Relaxed point defects in BaSc2Se4 (Pnma)

Each is one defect in a periodic cell, named by the atoms that it adds and removes. Nearby atoms may have rearranged, and its site needn't be the most stable one. Unless it was free, the lattice is the bulk crystal's, which may come from another functional.

Se in place of one Sc atom (Ba12Sc23Se49, charge -2, atomic moments summing to 0.6 μB), loosely relaxed in r2SCAN+rVV10:
84
Lattice="0 -11.9694 0 -12.4106 0 0 0 0 -14.4862" pbc="T T T"
Se -4.679 -10.984 -14.064
Se -4.679 -7.008 -14.116
Se -4.678 -2.996 -14.118
Se -1.03 -10.97 -13.432
Se -1.027 -6.987 -13.414
Se -1.02 -2.982 -13.428
Sc -7.152 -10.978 -13.02
Sc -7.138 -7.019 -13.036
Sc -7.126 -2.987 -13.036
Sc -11.663 -8.976 -12.936
Sc -11.666 -4.98 -12.917
Sc -11.663 -0.984 -12.949
Se -9.858 -2.989 -12.355
Se -9.869 -10.968 -12.321
Se -9.863 -6.977 -12.339
Ba -3.242 -8.981 -12.012
Ba -3.221 -4.989 -12.048
Ba -3.239 -1.012 -12.014
Se -6.518 -8.977 -11.324
Se -6.514 -4.997 -11.34
Se -6.517 -1.019 -11.33
Se -0.339 -8.947 -10.414
Se -0.322 -4.965 -10.393
Se -0.329 -0.993 -10.411
Ba -9.425 -8.943 -9.691
Ba -9.438 -4.968 -9.69
Ba -9.427 -0.987 -9.703
Se -3.697 -10.977 -9.396
Se -3.668 -6.971 -9.429
Se -3.656 -2.999 -9.415
Sc -5.449 -4.987 -8.815
Sc -1.043 -10.966 -8.717
Sc -5.47 -8.98 -8.687
Sc -0.991 -6.965 -8.684
Sc -0.968 -2.958 -8.659
Sc -5.467 -1.009 -8.688
Se -7.25 -10.976 -8.402
Se -7.244 -6.955 -8.322
Se -7.239 -3.021 -8.307
Se -11.025 -10.887 -7.732
Se -10.94 -6.929 -7.62
Se -10.908 -2.958 -7.618
Se -1.515 -8.955 -6.932
Se -1.45 -4.967 -6.907
Se -1.413 -0.97 -6.894
Se -5.07 -5.044 -6.184
Se -5.18 -8.933 -6.132
Se -5.148 -1.104 -6.135
Sc -11.249 -0.841 -5.857
Sc -11.461 -8.898 -5.841
Sc -11.389 -4.925 -5.8
Se -8.438 -11.276 -5.655
Sc -6.877 -7.008 -5.673
Sc -6.768 -3.108 -5.673
Se -8.887 -8.667 -5.097
Se -8.702 -5.001 -5.036
Se -8.839 -1.593 -5.005
Ba -3.088 -10.986 -4.872
Ba -2.949 -7.003 -4.802
Ba -2.912 -2.984 -4.814
Se -12.073 -10.926 -4.137
Se -12.103 -6.926 -4.105
Se -12.069 -2.961 -4.103
Se -5.846 -6.993 -3.093
Se -5.819 -3.028 -3.086
Se -5.788 -10.99 -3.047
Ba -9.032 -10.976 -2.554
Ba -9.143 -6.974 -2.402
Ba -9.132 -3.067 -2.275
Se -2.502 -8.993 -2.171
Se -2.495 -0.993 -2.171
Se -2.51 -4.992 -2.141
Sc -0.709 -10.974 -1.603
Sc -0.73 -7.008 -1.572
Sc -0.708 -2.981 -1.601
Sc -5.199 -9.05 -1.418
Sc -5.184 -5.007 -1.406
Sc -5.186 -0.956 -1.422
Se -11.332 -8.994 -1.095
Se -11.371 -5.009 -1.067
Se -11.321 -0.976 -1.103
Se -7.676 -9.003 -0.319
Se -7.641 -5.021 -0.286
Se -7.66 -0.99 -0.313

Ba in place of one Se atom (Ba13Sc24Se47, charge +2), loosely relaxed in r2SCAN+rVV10:
84
Lattice="0 -11.9694 0 -12.4106 0 0 0 0 -14.4862" pbc="T T T"
Se -4.669 -10.973 -14.183
Se -4.669 -6.974 -14.181
Se -4.67 -2.999 -14.182
Se -1.023 -10.972 -13.418
Se -1.025 -6.994 -13.305
Se -1.024 -2.976 -13.308
Sc -7.115 -10.971 -13.114
Sc -7.112 -6.959 -13.092
Sc -7.111 -3.013 -13.089
Sc -11.643 -8.989 -12.985
Sc -11.636 -0.984 -12.986
Sc -11.651 -4.984 -12.898
Se -9.838 -10.97 -12.41
Se -9.842 -6.954 -12.443
Se -9.843 -3.019 -12.436
Ba -3.234 -8.973 -12.075
Ba -3.233 -1.005 -12.075
Ba -3.243 -4.988 -12.012
Se -6.469 -8.969 -11.388
Se -6.471 -1.001 -11.385
Se -6.509 -4.986 -11.344
Se -0.292 -4.99 -10.351
Se -0.205 -9.08 -10.302
Se -0.215 -0.898 -10.306
Ba -9.337 -8.834 -9.981
Ba -9.342 -1.141 -9.972
Ba -9.467 -4.991 -9.676
Se -3.835 -10.976 -9.469
Se -3.628 -7.016 -9.359
Se -3.625 -2.962 -9.358
Sc -1.362 -10.973 -8.836
Sc -5.517 -8.889 -8.815
Sc -5.425 -4.987 -8.81
Sc -5.518 -1.091 -8.818
Sc -0.91 -6.979 -8.659
Sc -0.909 -2.996 -8.66
Se -7.428 -10.97 -8.319
Se -7.255 -6.956 -8.33
Se -7.257 -3.023 -8.329
Se -10.851 -7.065 -7.561
Se -10.849 -2.917 -7.567
Ba -10.457 -10.956 -7.212
Se -1.27 -9.091 -6.897
Se -1.466 -4.987 -6.92
Se -1.267 -0.881 -6.899
Se -5.173 -8.993 -6.194
Se -5.167 -4.989 -6.168
Se -5.175 -0.981 -6.196
Sc -11.388 -4.984 -5.881
Sc -6.951 -6.952 -5.681
Sc -6.95 -3.027 -5.68
Sc -6.89 -10.972 -5.642
Sc -11.514 -8.544 -5.43
Sc -11.505 -1.426 -5.441
Se -8.816 -8.987 -5.086
Se -8.812 -0.986 -5.091
Se -8.733 -4.987 -5.045
Ba -2.96 -10.974 -4.802
Ba -2.98 -6.993 -4.842
Ba -2.982 -2.98 -4.843
Se -11.964 -10.974 -4.23
Se -12.173 -6.706 -3.951
Se -12.177 -3.258 -3.958
Se -5.889 -10.972 -3.153
Se -5.892 -6.999 -3.162
Se -5.893 -2.979 -3.161
Ba -9.155 -10.972 -2.379
Ba -9.165 -6.951 -2.369
Ba -9.169 -3.019 -2.374
Se -2.518 -8.983 -2.205
Se -2.579 -4.991 -2.173
Se -2.521 -0.996 -2.204
Sc -0.756 -10.972 -1.561
Sc -5.225 -4.988 -1.464
Sc -5.21 -8.972 -1.448
Sc -0.831 -6.964 -1.445
Sc -0.836 -3.018 -1.446
Sc -5.212 -1.005 -1.449
Se -11.403 -8.966 -1.131
Se -11.409 -1.015 -1.133
Se -11.418 -4.988 -1.019
Se -7.657 -8.968 -0.348
Se -7.661 -4.984 -0.344
Se -7.658 -1.008 -0.346

Ba in place of one Se atom (Ba13Sc24Se47, charge +4), loosely relaxed in r2SCAN+rVV10:
84
Lattice="0 -11.9694 0 -12.4106 0 0 0 0 -14.4862" pbc="T T T"
Se -4.257 -10.976 -14.281
Se -4.743 -7.01 -14.131
Se -4.744 -2.969 -14.132
Se -1.281 -6.777 -13.508
Se -1.278 -3.197 -13.507
Ba -9.783 -10.962 -13.299
Se -0.818 -10.972 -13.272
Sc -6.475 -10.973 -13.172
Sc -7.174 -6.979 -13.062
Sc -7.175 -3 -13.059
Sc -12.069 -8.528 -12.89
Sc -11.687 -4.985 -12.922
Sc -12.067 -1.44 -12.891
Se -9.933 -7.099 -12.325
Se -9.933 -2.88 -12.323
Ba -3.26 -8.96 -11.943
Ba -3.421 -4.989 -11.932
Ba -3.257 -1.021 -11.941
Se -6.623 -9.044 -11.363
Se -6.613 -0.937 -11.361
Se -6.632 -4.99 -11.33
Se -0.266 -8.99 -10.37
Se -0.348 -4.989 -10.409
Se -0.266 -0.988 -10.367
Ba -9.482 -4.99 -9.647
Ba -9.452 -8.927 -9.478
Ba -9.449 -1.05 -9.483
Se -3.677 -10.974 -9.388
Se -3.682 -6.999 -9.357
Se -3.68 -2.982 -9.354
Sc -5.46 -8.981 -8.753
Sc -5.459 -0.997 -8.754
Sc -5.465 -4.988 -8.743
Sc -1.005 -10.973 -8.631
Sc -0.979 -6.957 -8.646
Sc -0.976 -3.021 -8.646
Se -7.244 -10.975 -8.338
Se -7.233 -6.971 -8.323
Se -7.235 -3.007 -8.322
Se -10.956 -10.975 -7.553
Se -10.939 -6.962 -7.536
Se -10.937 -3.016 -7.537
Se -1.494 -8.974 -6.916
Se -1.475 -4.99 -6.893
Se -1.493 -1.004 -6.915
Se -5.177 -8.978 -6.143
Se -5.183 -4.989 -6.13
Se -5.177 -1.002 -6.144
Sc -11.463 -8.983 -5.786
Sc -11.414 -4.988 -5.768
Sc -11.462 -0.996 -5.787
Sc -6.93 -10.975 -5.716
Sc -6.961 -6.977 -5.678
Sc -6.962 -3.001 -5.677
Se -8.751 -8.965 -5.149
Se -8.751 -1.012 -5.146
Se -8.741 -4.989 -5.038
Ba -2.952 -10.975 -4.825
Ba -2.973 -6.984 -4.838
Ba -2.974 -2.993 -4.838
Se -12.09 -10.975 -4.055
Se -12.07 -6.999 -4.08
Se -12.07 -2.98 -4.079
Se -5.84 -10.975 -3.145
Se -5.881 -6.986 -3.118
Se -5.883 -2.996 -3.115
Ba -9.13 -10.971 -2.676
Ba -9.142 -7.011 -2.428
Ba -9.143 -2.963 -2.426
Se -2.477 -8.961 -2.194
Se -2.553 -4.99 -2.195
Se -2.476 -1.02 -2.191
Sc -0.743 -6.931 -1.658
Sc -0.743 -3.057 -1.657
Sc -0.748 -10.977 -1.523
Sc -5.124 -8.946 -1.517
Sc -5.125 -1.034 -1.516
Sc -5.248 -4.99 -1.403
Se -11.352 -4.992 -1.063
Se -11.337 -8.987 -0.949
Se -11.334 -0.991 -0.948
Se -7.615 -9.114 -0.306
Se -7.733 -4.989 -0.314
Se -7.617 -0.862 -0.301

Ba in place of one Se atom (Ba13Sc24Se47, charge +3, atomic moments summing to 0.6 μB), relaxed in r2SCAN+rVV10:
84
Lattice="0 -11.9694 0 -12.4106 0 0 0 0 -14.4862" pbc="T T T"
Se -4.258 -10.975 -14.282
Se -4.759 -7.005 -14.132
Se -4.756 -2.972 -14.132
Se -1.285 -6.781 -13.505
Se -1.288 -3.198 -13.509
Ba -9.804 -10.976 -13.353
Se -0.807 -10.976 -13.261
Sc -6.481 -10.973 -13.181
Sc -7.201 -6.979 -13.048
Sc -7.197 -2.998 -13.048
Sc -12.048 -8.517 -12.878
Sc -11.697 -4.986 -12.921
Sc -12.053 -1.463 -12.884
Se -9.903 -7.078 -12.305
Se -9.902 -2.889 -12.306
Ba -3.233 -8.95 -11.962
Ba -3.232 -1.031 -11.961
Ba -3.402 -4.991 -11.949
Se -6.604 -9.051 -11.365
Se -6.6 -0.928 -11.364
Se -6.611 -4.989 -11.337
Se -0.364 -4.988 -10.387
Se -0.279 -0.992 -10.352
Se -0.284 -8.985 -10.349
Ba -9.488 -4.988 -9.693
Ba -9.457 -8.898 -9.494
Ba -9.453 -1.078 -9.494
Se -3.678 -10.974 -9.396
Se -3.686 -6.998 -9.361
Se -3.684 -2.982 -9.359
Sc -5.464 -8.979 -8.762
Sc -5.472 -4.988 -8.757
Sc -5.464 -0.998 -8.763
Sc -1.006 -10.973 -8.626
Sc -0.98 -6.953 -8.643
Sc -0.977 -3.024 -8.643
Se -7.252 -10.973 -8.34
Se -7.238 -6.97 -8.325
Se -7.24 -3.008 -8.324
Se -10.948 -10.974 -7.562
Se -10.936 -6.959 -7.543
Se -10.936 -3.017 -7.542
Se -1.5 -8.971 -6.905
Se -1.478 -4.989 -6.879
Se -1.499 -1.006 -6.905
Se -5.176 -8.975 -6.149
Se -5.182 -4.99 -6.14
Se -5.175 -1.004 -6.15
Sc -11.463 -8.98 -5.794
Sc -11.414 -4.989 -5.773
Sc -11.463 -0.997 -5.795
Sc -6.927 -10.974 -5.717
Sc -6.962 -6.976 -5.681
Sc -6.962 -3.002 -5.681
Se -8.748 -8.966 -5.138
Se -8.748 -1.01 -5.135
Se -8.74 -4.988 -5.032
Ba -2.952 -10.974 -4.819
Ba -2.971 -6.979 -4.827
Ba -2.972 -2.998 -4.828
Se -12.091 -10.974 -4.059
Se -12.072 -7 -4.086
Se -12.072 -2.98 -4.087
Se -5.843 -10.975 -3.142
Se -5.885 -6.988 -3.12
Se -5.885 -2.993 -3.118
Ba -9.138 -10.971 -2.657
Ba -9.151 -7.007 -2.416
Ba -9.151 -2.968 -2.415
Se -2.48 -8.964 -2.189
Se -2.548 -4.99 -2.186
Se -2.48 -1.017 -2.19
Sc -0.734 -6.931 -1.632
Sc -0.734 -3.057 -1.635
Sc -0.74 -10.977 -1.504
Sc -5.127 -8.943 -1.507
Sc -5.127 -1.037 -1.506
Sc -5.243 -4.989 -1.403
Se -11.348 -4.991 -1.081
Se -11.336 -8.986 -0.958
Se -11.335 -0.997 -0.96
Se -7.618 -9.111 -0.306
Se -7.721 -4.988 -0.317
Se -7.618 -0.869 -0.305

Sc in place of one Se atom (Ba12Sc25Se47, charge +1, atomic moments summing to 1.5 μB), loosely relaxed in r2SCAN+rVV10:
84
Lattice="0 -11.9694 0 -12.4106 0 0 0 0 -14.4862" pbc="T T T"
Se -4.703 -10.971 -14.136
Se -4.705 -6.983 -14.137
Se -4.704 -2.993 -14.137
Se -1.045 -10.97 -13.437
Se -1.046 -6.996 -13.391
Se -1.045 -2.977 -13.388
Sc -7.168 -10.972 -13.06
Sc -7.172 -6.985 -13.056
Sc -7.172 -2.985 -13.058
Sc -11.665 -8.975 -12.969
Sc -11.666 -0.995 -12.969
Sc -11.679 -4.986 -12.935
Se -9.882 -10.971 -12.375
Se -9.881 -6.98 -12.373
Se -9.881 -2.995 -12.374
Ba -3.247 -4.991 -12.053
Ba -3.258 -8.984 -12.035
Ba -3.259 -0.994 -12.035
Se -6.527 -4.984 -11.355
Se -6.547 -8.992 -11.331
Se -6.547 -0.981 -11.327
Se -0.322 -8.996 -10.394
Se -0.334 -4.986 -10.402
Se -0.321 -0.978 -10.395
Ba -9.501 -8.937 -9.774
Ba -9.504 -1.037 -9.772
Ba -9.434 -4.989 -9.737
Se -3.718 -10.973 -9.379
Se -3.691 -6.982 -9.403
Se -3.691 -2.995 -9.404
Sc -5.495 -8.94 -8.797
Sc -5.489 -4.988 -8.806
Sc -5.493 -1.036 -8.794
Sc -1.002 -10.972 -8.714
Sc -0.991 -6.968 -8.707
Sc -0.991 -3.007 -8.707
Se -7.274 -6.988 -8.318
Se -7.273 -2.987 -8.318
Se -7.448 -10.97 -8.207
Se -10.91 -6.95 -7.645
Se -10.909 -3.026 -7.643
Se -1.482 -8.986 -6.96
Se -1.483 -0.99 -6.959
Se -1.493 -4.987 -6.93
Sc -9.676 -10.976 -6.479
Se -5.112 -8.953 -6.181
Se -5.154 -4.988 -6.173
Se -5.115 -1.019 -6.181
Sc -11.416 -4.987 -5.852
Sc -11.559 -8.713 -5.794
Sc -11.564 -1.263 -5.79
Sc -6.924 -6.962 -5.68
Sc -6.925 -3.015 -5.681
Sc -6.768 -10.968 -5.57
Se -8.73 -4.986 -5.077
Se -8.721 -8.929 -5.04
Se -8.722 -1.046 -5.038
Ba -2.919 -10.971 -4.836
Ba -2.96 -6.969 -4.81
Ba -2.963 -3.006 -4.809
Se -11.842 -10.973 -4.379
Se -12.111 -6.862 -4.052
Se -12.117 -3.12 -4.053
Se -5.823 -10.973 -3.078
Se -5.872 -6.984 -3.132
Se -5.873 -2.991 -3.131
Ba -9.129 -10.969 -2.387
Ba -9.168 -6.964 -2.413
Ba -9.167 -3.006 -2.412
Se -2.503 -8.994 -2.202
Se -2.506 -0.983 -2.2
Se -2.55 -4.988 -2.145
Sc -0.737 -10.974 -1.546
Sc -0.769 -6.973 -1.529
Sc -0.769 -3.003 -1.526
Sc -5.203 -8.966 -1.412
Sc -5.229 -4.988 -1.425
Sc -5.203 -1.009 -1.411
Se -11.383 -8.986 -1.128
Se -11.385 -4.987 -1.061
Se -11.382 -0.992 -1.129
Se -7.675 -8.971 -0.333
Se -7.684 -4.986 -0.323
Se -7.677 -1.002 -0.335

Sc in place of one Se atom (Ba12Sc25Se47, charge +3, atomic moments summing to 1.1 μB), loosely relaxed in r2SCAN+rVV10:
84
Lattice="0 -11.9694 0 -12.4106 0 0 0 0 -14.4862" pbc="T T T"
Se -4.717 -6.978 -14.159
Se -4.72 -3 -14.158
Se -4.713 -10.974 -14.149
Se -1.068 -10.972 -13.371
Se -1.053 -6.995 -13.385
Se -1.054 -2.981 -13.385
Sc -7.179 -10.972 -13.078
Sc -7.179 -6.98 -13.073
Sc -7.182 -2.997 -13.071
Sc -11.675 -8.974 -12.985
Sc -11.675 -1 -12.985
Sc -11.684 -4.986 -12.945
Se -9.892 -10.974 -12.393
Se -9.889 -6.988 -12.397
Se -9.89 -2.989 -12.394
Ba -3.281 -8.969 -12.054
Ba -3.258 -4.991 -12.059
Ba -3.281 -1.014 -12.055
Se -6.536 -4.988 -11.362
Se -6.57 -8.992 -11.333
Se -6.571 -0.981 -11.332
Se -0.33 -9.026 -10.385
Se -0.343 -4.989 -10.406
Se -0.332 -0.951 -10.384
Ba -9.503 -8.946 -9.808
Ba -9.45 -4.991 -9.774
Ba -9.507 -1.032 -9.801
Se -3.803 -10.976 -9.407
Se -3.707 -6.991 -9.405
Se -3.707 -2.989 -9.405
Sc -1.216 -10.973 -8.793
Sc -5.531 -8.889 -8.825
Sc -5.495 -4.989 -8.835
Sc -5.533 -1.088 -8.829
Sc -1.008 -6.969 -8.729
Sc -1.007 -3.009 -8.729
Se -7.294 -6.972 -8.314
Se -7.295 -3.007 -8.314
Se -7.528 -10.971 -8.147
Se -10.919 -6.954 -7.653
Se -10.917 -3.03 -7.654
Se -1.484 -9 -6.972
Se -1.475 -0.977 -6.97
Se -1.491 -4.989 -6.949
Sc -9.673 -10.958 -6.408
Se -5.116 -8.961 -6.2
Se -5.145 -4.989 -6.192
Se -5.114 -1.017 -6.202
Sc -11.428 -4.988 -5.868
Sc -11.588 -8.655 -5.802
Sc -11.571 -1.319 -5.804
Sc -6.913 -6.92 -5.68
Sc -6.914 -3.056 -5.682
Sc -6.648 -10.978 -5.555
Se -8.709 -8.95 -5.065
Se -8.735 -4.988 -5.081
Se -8.71 -1.018 -5.076
Ba -2.852 -10.974 -4.804
Ba -2.961 -6.967 -4.799
Ba -2.959 -3.01 -4.802
Se -11.762 -10.973 -4.527
Se -12.114 -6.867 -4.061
Se -12.111 -3.11 -4.064
Se -5.892 -6.997 -3.151
Se -5.892 -2.983 -3.152
Se -5.832 -10.975 -3.105
Ba -9.153 -10.971 -2.363
Ba -9.183 -6.965 -2.395
Ba -9.181 -3.007 -2.398
Se -2.525 -8.99 -2.199
Se -2.524 -0.988 -2.2
Se -2.575 -4.988 -2.147
Sc -0.804 -6.969 -1.516
Sc -0.802 -3.01 -1.517
Sc -0.825 -10.975 -1.441
Sc -5.217 -8.956 -1.409
Sc -5.256 -4.989 -1.443
Sc -5.217 -1.024 -1.409
Se -11.431 -9.006 -1.158
Se -11.429 -0.973 -1.158
Se -11.412 -4.988 -1.077
Se -7.686 -8.972 -0.344
Se -7.704 -4.987 -0.334
Se -7.685 -1.005 -0.343

Sc in place of one Se atom (Ba12Sc25Se47, charge +5), relaxed in r2SCAN+rVV10:
84
Lattice="0 -11.9694 0 -12.4106 0 0 0 0 -14.4862" pbc="T T T"
Se -4.695 -10.973 -14.171
Se -4.7 -6.973 -14.179
Se -4.701 -3.004 -14.177
Se -1.044 -7 -13.352
Se -1.046 -2.976 -13.352
Se -1.061 -10.971 -13.311
Sc -7.146 -10.971 -13.084
Sc -7.147 -6.972 -13.079
Sc -7.149 -3.004 -13.079
Sc -11.662 -8.975 -13.003
Sc -11.663 -0.999 -13.004
Sc -11.678 -4.987 -12.948
Se -9.874 -10.974 -12.428
Se -9.876 -6.976 -12.447
Se -9.876 -3 -12.446
Ba -3.28 -8.963 -12.071
Ba -3.255 -4.992 -12.066
Ba -3.278 -1.017 -12.072
Se -6.525 -4.988 -11.356
Se -6.541 -8.99 -11.334
Se -6.542 -0.984 -11.333
Se -0.297 -9.054 -10.351
Se -0.315 -4.988 -10.391
Se -0.299 -0.923 -10.349
Ba -9.453 -8.896 -9.921
Ba -9.453 -1.082 -9.92
Ba -9.443 -4.99 -9.791
Se -3.873 -10.974 -9.428
Se -3.686 -6.984 -9.398
Se -3.684 -2.996 -9.401
Sc -5.509 -1.15 -8.853
Sc -1.343 -10.972 -8.835
Sc -5.51 -8.829 -8.849
Sc -5.494 -4.988 -8.848
Sc -0.998 -6.969 -8.734
Sc -0.998 -3.008 -8.735
Se -7.298 -6.964 -8.315
Se -7.298 -3.012 -8.314
Se -7.696 -10.974 -8.103
Se -10.887 -7.015 -7.633
Se -10.884 -2.966 -7.635
Se -1.438 -9.015 -6.958
Se -1.462 -4.99 -6.955
Se -1.439 -0.963 -6.957
Sc -9.572 -10.969 -6.273
Se -5.127 -8.957 -6.224
Se -5.133 -4.99 -6.207
Se -5.12 -1.021 -6.227
Sc -11.403 -4.988 -5.902
Sc -11.627 -8.523 -5.697
Sc -6.9 -6.892 -5.681
Sc -6.899 -3.088 -5.681
Sc -11.628 -1.454 -5.703
Sc -6.589 -10.98 -5.559
Se -8.747 -8.938 -5.053
Se -8.74 -4.986 -5.068
Se -8.738 -1.03 -5.056
Ba -2.881 -10.972 -4.797
Ba -2.979 -6.962 -4.803
Ba -2.979 -3.019 -4.805
Se -11.719 -10.976 -4.709
Se -12.145 -6.774 -4.029
Se -12.145 -3.202 -4.03
Se -5.913 -7.004 -3.165
Se -5.912 -2.976 -3.165
Se -5.855 -10.974 -3.111
Ba -9.161 -10.969 -2.297
Ba -9.191 -6.955 -2.341
Ba -9.189 -3.017 -2.344
Se -2.536 -8.984 -2.221
Se -2.59 -4.989 -2.155
Se -2.535 -0.993 -2.223
Sc -0.848 -6.966 -1.474
Sc -5.262 -4.989 -1.46
Sc -0.847 -3.013 -1.473
Sc -0.907 -10.974 -1.366
Sc -5.218 -8.95 -1.414
Sc -5.218 -1.029 -1.415
Se -11.478 -9.021 -1.189
Se -11.477 -0.957 -1.189
Se -11.446 -4.988 -1.077
Se -7.674 -8.97 -0.332
Se -7.692 -4.988 -0.328
Se -7.673 -1.006 -0.332

Sc in place of one Se atom (Ba12Sc25Se47, charge +2, atomic moments summing to 0.8 μB), loosely relaxed in r2SCAN+rVV10:
84
Lattice="0 -11.9694 0 -12.4106 0 0 0 0 -14.4862" pbc="T T T"
Se -4.7 -10.973 -14.138
Se -4.702 -6.977 -14.137
Se -4.705 -2.997 -14.135
Se -1.052 -10.971 -13.418
Se -1.042 -6.987 -13.387
Se -1.043 -2.984 -13.385
Sc -7.169 -10.969 -13.066
Sc -7.171 -6.977 -13.061
Sc -7.176 -2.995 -13.059
Sc -11.669 -8.976 -12.973
Sc -11.668 -0.994 -12.973
Sc -11.671 -4.984 -12.933
Se -9.881 -10.973 -12.381
Se -9.876 -6.985 -12.38
Se -9.877 -2.987 -12.374
Ba -3.257 -8.981 -12.042
Ba -3.251 -4.988 -12.045
Ba -3.256 -0.996 -12.044
Se -6.534 -4.986 -11.351
Se -6.55 -8.987 -11.334
Se -6.552 -0.982 -11.332
Se -0.32 -8.999 -10.389
Se -0.329 -4.985 -10.399
Se -0.318 -0.977 -10.389
Ba -9.487 -8.947 -9.794
Ba -9.491 -1.027 -9.783
Ba -9.436 -4.989 -9.739
Se -3.736 -10.975 -9.382
Se -3.697 -6.995 -9.4
Se -3.696 -2.982 -9.4
Sc -5.505 -8.933 -8.813
Sc -5.481 -4.989 -8.823
Sc -5.505 -1.049 -8.825
Sc -1.043 -10.974 -8.733
Sc -0.991 -6.963 -8.718
Sc -0.991 -3.01 -8.712
Se -7.269 -6.98 -8.315
Se -7.27 -2.997 -8.312
Se -7.476 -10.969 -8.158
Se -10.911 -6.962 -7.643
Se -10.907 -3.019 -7.647
Se -1.503 -8.981 -6.966
Se -1.488 -0.992 -6.961
Se -1.49 -4.989 -6.934
Sc -9.705 -10.946 -6.493
Se -5.113 -8.96 -6.186
Se -5.147 -4.988 -6.185
Se -5.103 -1.029 -6.192
Sc -11.422 -4.986 -5.865
Sc -11.615 -8.679 -5.785
Sc -11.587 -1.289 -5.783
Sc -6.913 -6.943 -5.682
Sc -6.916 -3.043 -5.68
Sc -6.659 -10.996 -5.545
Se -8.708 -8.973 -5.059
Se -8.728 -4.99 -5.077
Se -8.71 -0.994 -5.075
Ba -2.867 -10.973 -4.823
Ba -2.962 -6.96 -4.797
Ba -2.952 -3.015 -4.799
Se -11.835 -10.971 -4.408
Se -12.105 -3.133 -4.051
Se -12.106 -6.839 -4.048
Se -5.813 -10.973 -3.085
Se -5.881 -6.989 -3.134
Se -5.877 -2.989 -3.136
Ba -9.133 -10.969 -2.364
Ba -9.166 -6.961 -2.397
Ba -9.159 -3.009 -2.401
Se -2.509 -8.994 -2.189
Se -2.508 -0.982 -2.189
Se -2.558 -4.986 -2.137
Sc -0.74 -10.975 -1.518
Sc -0.778 -6.968 -1.519
Sc -0.773 -3.006 -1.518
Sc -5.202 -8.953 -1.394
Sc -5.24 -4.988 -1.421
Sc -5.202 -1.024 -1.395
Se -11.388 -8.98 -1.131
Se -11.388 -4.985 -1.06
Se -11.383 -0.997 -1.132
Se -7.677 -8.967 -0.332
Se -7.694 -4.986 -0.327
Se -7.676 -1.005 -0.332

Sc in place of one Se atom (Ba12Sc25Se47, charge +4, atomic moments summing to 0.4 μB), relaxed in r2SCAN+rVV10:
84
Lattice="0 -11.9694 0 -12.4106 0 0 0 0 -14.4862" pbc="T T T"
Se -4.707 -10.974 -14.156
Se -4.714 -6.977 -14.165
Se -4.713 -3 -14.166
Se -1.054 -6.997 -13.374
Se -1.052 -2.976 -13.363
Se -1.065 -10.972 -13.332
Sc -7.168 -10.97 -13.078
Sc -7.171 -6.98 -13.072
Sc -7.169 -2.998 -13.073
Sc -11.667 -8.969 -12.987
Sc -11.665 -1 -12.988
Sc -11.683 -4.99 -12.95
Se -9.885 -10.972 -12.409
Se -9.886 -6.984 -12.403
Se -9.883 -2.994 -12.412
Ba -3.289 -8.965 -12.058
Ba -3.261 -4.99 -12.065
Ba -3.285 -1.015 -12.055
Se -6.536 -4.987 -11.359
Se -6.565 -8.994 -11.327
Se -6.558 -0.98 -11.33
Se -0.328 -9.018 -10.378
Se -0.332 -4.981 -10.402
Se -0.316 -0.945 -10.368
Ba -9.48 -1.032 -9.856
Ba -9.492 -8.953 -9.832
Ba -9.444 -4.983 -9.782
Se -3.81 -10.974 -9.408
Se -3.704 -6.985 -9.406
Se -3.698 -2.991 -9.403
Sc -1.237 -10.965 -8.809
Sc -5.521 -8.874 -8.832
Sc -5.498 -4.987 -8.846
Sc -5.519 -1.102 -8.834
Sc -1.016 -6.958 -8.74
Sc -1.011 -3.006 -8.73
Se -7.297 -6.971 -8.318
Se -7.296 -3.003 -8.316
Se -7.539 -10.98 -8.132
Se -10.912 -6.966 -7.659
Se -10.906 -2.981 -7.636
Se -1.493 -8.993 -6.969
Se -1.456 -0.972 -6.951
Se -1.484 -4.985 -6.948
Sc -9.577 -10.952 -6.378
Se -5.111 -8.954 -6.204
Se -5.131 -4.986 -6.205
Se -5.105 -1.029 -6.205
Sc -11.422 -4.998 -5.892
Sc -11.625 -8.608 -5.805
Sc -6.894 -6.896 -5.688
Sc -6.903 -3.08 -5.686
Sc -11.617 -1.4 -5.726
Sc -6.594 -10.981 -5.556
Se -8.72 -8.935 -5.102
Se -8.739 -4.992 -5.079
Se -8.732 -1.041 -5.108
Ba -2.859 -10.971 -4.792
Ba -2.972 -6.958 -4.791
Ba -2.973 -3.019 -4.791
Se -11.701 -10.974 -4.62
Se -12.122 -6.856 -4.068
Se -12.138 -3.167 -4.045
Se -5.906 -7 -3.156
Se -5.906 -2.981 -3.156
Se -5.847 -10.975 -3.105
Ba -9.185 -6.968 -2.377
Ba -9.181 -3.008 -2.376
Ba -9.154 -10.974 -2.345
Se -2.534 -8.987 -2.203
Se -2.532 -0.99 -2.205
Se -2.584 -4.99 -2.141
Sc -0.823 -6.972 -1.496
Sc -0.829 -3.009 -1.482
Sc -0.87 -10.974 -1.39
Sc -5.224 -8.953 -1.405
Sc -5.268 -4.99 -1.444
Sc -5.224 -1.027 -1.407
Se -11.453 -9.019 -1.17
Se -11.454 -0.964 -1.169
Se -11.426 -4.99 -1.087
Se -7.69 -8.973 -0.339
Se -7.71 -4.989 -0.33
Se -7.687 -1.004 -0.338
